Relaxed surfaces of Pt3Sn (Pm-3m)

Miller indices refer to the conventional cell with roughly a = 4.0 Å. A slab's termination, or an adsorbate's site, needn't be the most stable one. Unless it was free, the lattice is the bulk crystal's, which may come from another functional.

A (111) slab with H added as an adsorbate (1 H, 36 Pt and 12 Sn atoms), relaxed in RPBE with the first 24 atoms held:
49
Lattice="8.6667 5.0037 0 0 10.0075 0 0 0 21.3564" pbc="T T F"
Sn 0 3.336 5.733
Sn 5.778 3.336 5.733
Sn 2.889 8.34 5.733
Pt 1.453 0.839 5.942
Pt 2.889 3.326 5.942
Pt 1.436 5.843 5.942
Pt 4.342 5.843 5.942
Pt 7.214 5.843 5.942
Pt 0 8.33 5.942
Pt 5.778 8.33 5.942
Pt 4.325 10.846 5.942
Pt 7.231 10.846 5.942
Sn 2.889 1.668 8.209
Sn 0 6.672 8.209
Sn 5.778 6.672 8.209
Pt 0 1.672 8.267
Pt 1.441 4.168 8.267
Pt 4.337 4.168 8.267
Pt 7.219 4.168 8.267
Pt 2.889 6.676 8.267
Pt 1.448 9.172 8.267
Pt 4.33 9.172 8.267
Pt 7.226 9.172 8.267
Pt 5.778 11.679 8.267
Pt 1.439 2.491 10.598
Pt 4.336 2.503 10.589
Pt 0 5.001 10.589
Sn 2.889 5.004 10.629
Pt 5.791 5.004 10.598
Pt 1.438 7.516 10.598
Pt 4.331 7.507 10.589
Pt 7.228 7.494 10.598
Pt 2.876 10.008 10.598
Sn 5.778 10.007 10.629
Pt 7.229 12.52 10.598
Sn 0 0 10.656
Pt 2.875 3.349 12.912
Pt 1.463 5.843 12.912
Pt 4.328 5.819 12.912
Pt 5.791 8.353 12.912
Pt 4.338 10.823 12.912
Pt 7.204 10.846 12.912
Pt 1.444 0.833 12.985
Pt 7.223 5.837 12.985
Pt 0 8.341 12.985
Sn 5.74 3.314 13.07
Sn 0 3.379 13.07
Sn 2.927 8.318 13.07
H 0 0 13.89

A (111) slab with H added as an adsorbate (1 H, 36 Pt and 12 Sn atoms), relaxed in RPBE with the first 24 atoms held:
49
Lattice="8.6667 5.0037 0 0 10.0075 0 0 0 21.3564" pbc="T T F"
Sn 0 3.336 5.733
Sn 5.778 3.336 5.733
Sn 2.889 8.34 5.733
Pt 1.453 0.839 5.942
Pt 2.889 3.326 5.942
Pt 1.436 5.843 5.942
Pt 4.342 5.843 5.942
Pt 7.214 5.843 5.942
Pt 0 8.33 5.942
Pt 5.778 8.33 5.942
Pt 4.325 10.846 5.942
Pt 7.231 10.846 5.942
Sn 2.889 1.668 8.209
Sn 0 6.672 8.209
Sn 5.778 6.672 8.209
Pt 0 1.672 8.267
Pt 1.441 4.168 8.267
Pt 4.337 4.168 8.267
Pt 7.219 4.168 8.267
Pt 2.889 6.676 8.267
Pt 1.448 9.172 8.267
Pt 4.33 9.172 8.267
Pt 7.226 9.172 8.267
Pt 5.778 11.679 8.267
Pt 1.409 2.457 10.627
Pt 4.304 2.486 10.591
Pt 0.003 4.993 10.584
Sn 2.876 4.988 10.633
Pt 5.763 4.995 10.588
Sn 8.651 4.994 10.633
Pt 1.44 7.496 10.587
Pt 4.326 7.513 10.584
Pt 7.214 7.508 10.59
Pt 2.832 9.997 10.631
Sn 5.758 10.003 10.632
Pt 7.205 12.501 10.591
Pt 2.875 3.353 12.924
Pt 1.462 5.848 12.918
Pt 4.32 5.827 12.909
Pt 7.212 5.819 12.897
Pt 5.792 8.346 12.918
Pt 4.345 10.822 12.923
Pt 7.211 10.829 12.909
Pt 8.649 13.34 12.897
Sn 0.005 3.369 13.076
Sn 2.921 8.326 13.079
Pt 1.427 10.829 13.06
Sn 5.754 13.327 13.082
H 1.007 10.587 14.562

A (111) slab with CO added as an adsorbate (1 C, 1 O, 36 Pt and 12 Sn atoms), relaxed in RPBE with the first 24 atoms held:
50
Lattice="8.6667 5.0037 0 0 10.0075 0 0 0 21.3564" pbc="T T F"
Sn 0 3.336 5.733
Sn 5.778 3.336 5.733
Sn 2.889 8.34 5.733
Pt 1.453 0.839 5.942
Pt 2.889 3.326 5.942
Pt 1.436 5.843 5.942
Pt 4.342 5.843 5.942
Pt 7.214 5.843 5.942
Pt 0 8.33 5.942
Pt 5.778 8.33 5.942
Pt 4.325 10.846 5.942
Pt 7.231 10.846 5.942
Sn 2.889 1.668 8.209
Sn 0 6.672 8.209
Sn 5.778 6.672 8.209
Pt 0 1.672 8.267
Pt 1.441 4.168 8.267
Pt 4.337 4.168 8.267
Pt 7.219 4.168 8.267
Pt 2.889 6.676 8.267
Pt 1.448 9.172 8.267
Pt 4.33 9.172 8.267
Pt 7.226 9.172 8.267
Pt 5.778 11.679 8.267
Sn -0.001 -0.001 10.63
Pt 1.45 2.519 10.595
Sn 2.889 5.003 10.622
Pt 5.758 4.999 10.595
Pt 7.253 7.448 10.609
Pt 1.456 7.49 10.594
Pt 4.357 7.536 10.602
Pt 2.824 10.007 10.609
Sn 5.778 10.007 10.639
Pt 8.627 10.012 10.602
Pt 4.348 12.471 10.601
Pt 7.254 12.565 10.609
Pt 2.886 3.352 12.926
Pt 1.46 5.832 12.926
Pt 4.322 5.827 12.926
Pt 5.902 8.337 12.93
Pt 4.269 10.734 12.93
Pt 7.162 10.951 12.93
Pt 1.357 0.931 13.02
Pt 7.183 5.713 13.02
Pt 0.129 8.367 13.02
Sn 5.666 3.272 13.073
Sn 0.001 3.464 13.073
Sn 3 8.274 13.073
C 0.002 0 14.379
O 0.001 -0.001 15.573

A (111) slab with CO added as an adsorbate (1 C, 1 O, 36 Pt and 12 Sn atoms), relaxed in RPBE with the first 24 atoms held:
50
Lattice="8.6667 5.0037 0 0 10.0075 0 0 0 21.3564" pbc="T T F"
Sn 0 3.336 5.733
Sn 5.778 3.336 5.733
Sn 2.889 8.34 5.733
Pt 1.453 0.839 5.942
Pt 2.889 3.326 5.942
Pt 1.436 5.843 5.942
Pt 4.342 5.843 5.942
Pt 7.214 5.843 5.942
Pt 0 8.33 5.942
Pt 5.778 8.33 5.942
Pt 4.325 10.846 5.942
Pt 7.231 10.846 5.942
Sn 2.889 1.668 8.209
Sn 0 6.672 8.209
Sn 5.778 6.672 8.209
Pt 0 1.672 8.267
Pt 1.441 4.168 8.267
Pt 4.337 4.168 8.267
Pt 7.219 4.168 8.267
Pt 2.889 6.676 8.267
Pt 1.448 9.172 8.267
Pt 4.33 9.172 8.267
Pt 7.226 9.172 8.267
Pt 5.778 11.679 8.267
Pt 1.448 2.508 10.614
Sn 2.908 4.989 10.618
Pt 5.78 4.997 10.612
Sn 8.664 5.004 10.635
Pt 7.261 7.44 10.624
Pt 1.473 7.462 10.564
Pt 4.367 7.541 10.606
Pt 2.804 10.001 10.626
Sn 5.766 9.999 10.635
Pt 8.629 10.003 10.585
Pt 4.341 12.471 10.603
Pt 7.239 12.541 10.586
Pt 2.906 3.352 12.935
Pt 1.493 5.828 12.9
Pt 4.333 5.849 12.931
Pt 0.128 8.315 12.879
Pt 5.899 8.335 12.937
Pt 4.258 10.744 12.936
Pt 7.142 10.937 12.906
Sn 0.007 3.519 13.048
Pt 1.341 0.921 13.084
Pt 7.178 5.693 13.077
Sn 2.968 8.304 13.085
Sn 5.691 13.291 13.092
C 8.603 5.516 14.52
O 8.626 5.408 15.699

A (111) slab with CO added as an adsorbate (1 C, 1 O, 36 Pt and 12 Sn atoms), relaxed in RPBE with the first 24 atoms held:
50
Lattice="8.6667 5.0037 0 0 10.0075 0 0 0 21.3564" pbc="T T F"
Sn 0 3.336 5.733
Sn 5.778 3.336 5.733
Sn 2.889 8.34 5.733
Pt 1.453 0.839 5.942
Pt 2.889 3.326 5.942
Pt 1.436 5.843 5.942
Pt 4.342 5.843 5.942
Pt 7.214 5.843 5.942
Pt 0 8.33 5.942
Pt 5.778 8.33 5.942
Pt 4.325 10.846 5.942
Pt 7.231 10.846 5.942
Sn 2.889 1.668 8.209
Sn 0 6.672 8.209
Sn 5.778 6.672 8.209
Pt 0 1.672 8.267
Pt 1.441 4.168 8.267
Pt 4.337 4.168 8.267
Pt 7.219 4.168 8.267
Pt 2.889 6.676 8.267
Pt 1.448 9.172 8.267
Pt 4.33 9.172 8.267
Pt 7.226 9.172 8.267
Pt 5.778 11.679 8.267
Sn 2.869 4.979 10.613
Pt 5.706 4.987 10.587
Sn 8.632 4.995 10.611
Pt 1.455 7.451 10.561
Pt 7.206 7.482 10.57
Pt 4.339 7.561 10.579
Sn 5.76 10.014 10.628
Pt 8.642 9.996 10.578
Pt 4.281 12.439 10.559
Pt 7.211 12.539 10.59
Pt 1.368 2.444 10.749
Pt 2.744 9.987 10.715
Pt 3.027 3.425 12.911
Pt 1.478 5.823 12.91
Pt 7.185 5.763 12.856
Pt 4.327 5.921 12.91
Pt 0.139 8.374 12.858
Pt 5.896 8.373 12.916
Pt 4.355 10.794 12.921
Pt 7.205 10.946 12.913
Sn 2.985 8.322 13.058
Sn 8.658 8.503 13.078
Sn 5.797 13.35 13.088
Pt 1.452 1.059 13.234
C 1.216 0.742 15.055
O 1.087 10.616 16.198

A (111) slab (36 Pt and 12 Sn atoms), relaxed in RPBE with the first 24 atoms held:
48
Lattice="8.6667 5.0037 0 0 10.0075 0 0 0 21.3564" pbc="T T F"
Sn 0 3.336 5.733
Sn 5.778 3.336 5.733
Sn 2.889 8.34 5.733
Pt 1.453 0.839 5.942
Pt 2.889 3.326 5.942
Pt 1.436 5.843 5.942
Pt 4.342 5.843 5.942
Pt 7.214 5.843 5.942
Pt 0 8.33 5.942
Pt 5.778 8.33 5.942
Pt 4.325 10.846 5.942
Pt 7.231 10.846 5.942
Sn 2.889 1.668 8.209
Sn 0 6.672 8.209
Sn 5.778 6.672 8.209
Pt 0 1.672 8.267
Pt 1.441 4.168 8.267
Pt 4.337 4.168 8.267
Pt 7.219 4.168 8.267
Pt 2.889 6.676 8.267
Pt 1.448 9.172 8.267
Pt 4.33 9.172 8.267
Pt 7.226 9.172 8.267
Pt 5.778 11.679 8.267
Sn -0.001 -0.001 10.646
Pt 1.446 2.512 10.594
Sn 2.889 5.003 10.646
Pt 5.767 4.999 10.594
Pt 1.452 7.497 10.594
Pt 4.336 7.518 10.594
Pt 7.228 7.494 10.589
Pt 2.876 10.006 10.59
Sn 5.778 10.007 10.649
Pt 8.653 10.002 10.594
Pt 4.343 12.499 10.593
Pt 7.227 12.519 10.59
Pt 1.42 0.848 12.921
Pt 2.911 3.349 12.919
Pt 1.445 5.812 12.919
Pt 7.223 5.809 12.921
Pt 4.312 5.85 12.919
Pt 0.026 8.354 12.921
Pt 5.804 8.35 12.92
Pt 4.33 10.813 12.921
Pt 7.2 10.859 12.921
Sn -0.001 3.337 13.103
Sn 5.777 3.335 13.103
Sn 2.89 8.338 13.104
